Relaxed crystal structures

Ru36O (P3m1), no spin, relaxed in r2SCAN:
{"group": "P3m1", "cell": {"a": 8.152, "c": 8.63}, "sites": [["O", "1a", 0, 0, 0.1744], ["Ru", "1a", 0, 0, 0.9556], ["Ru", "1b", "1/3", "2/3", 0.0005], ["Ru", "1c", "2/3", "1/3", -0.0002], ["Ru", "6e", 0.3333, -0.0016, -0.0039], ["Ru", "3d", 0.1237, 0.8763, 0.2648], ["Ru", "3d", 0.4468, 0.5532, 0.2477], ["Ru", "3d", 0.7772, 0.2228, 0.2478], ["Ru", "1a", 0, 0, 0.5027], ["Ru", "1b", "1/3", "2/3", 0.5032], ["Ru", "1c", "2/3", "1/3", 0.5013], ["Ru", "6e", 0.3384, 0.0019, 0.5014], ["Ru", "3d", 0.1156, 0.8844, 0.7403], ["Ru", "3d", 0.4447, 0.5553, 0.7503], ["Ru", "3d", 0.7767, 0.2233, 0.7501]]}

TaRu7 (P-6m2), relaxed in BEEF-vdW:
{"group": "P-6m2", "cell": {"a": 5.517, "c": 4.376}, "sites": [["Ta", "1a", 0, 0, 0], ["Ru", "1d", "1/3", "2/3", 0.5], ["Ru", "3j", 0.4973, 0.5027, 0], ["Ru", "3k", 0.8296, 0.1704, 0.5]]}
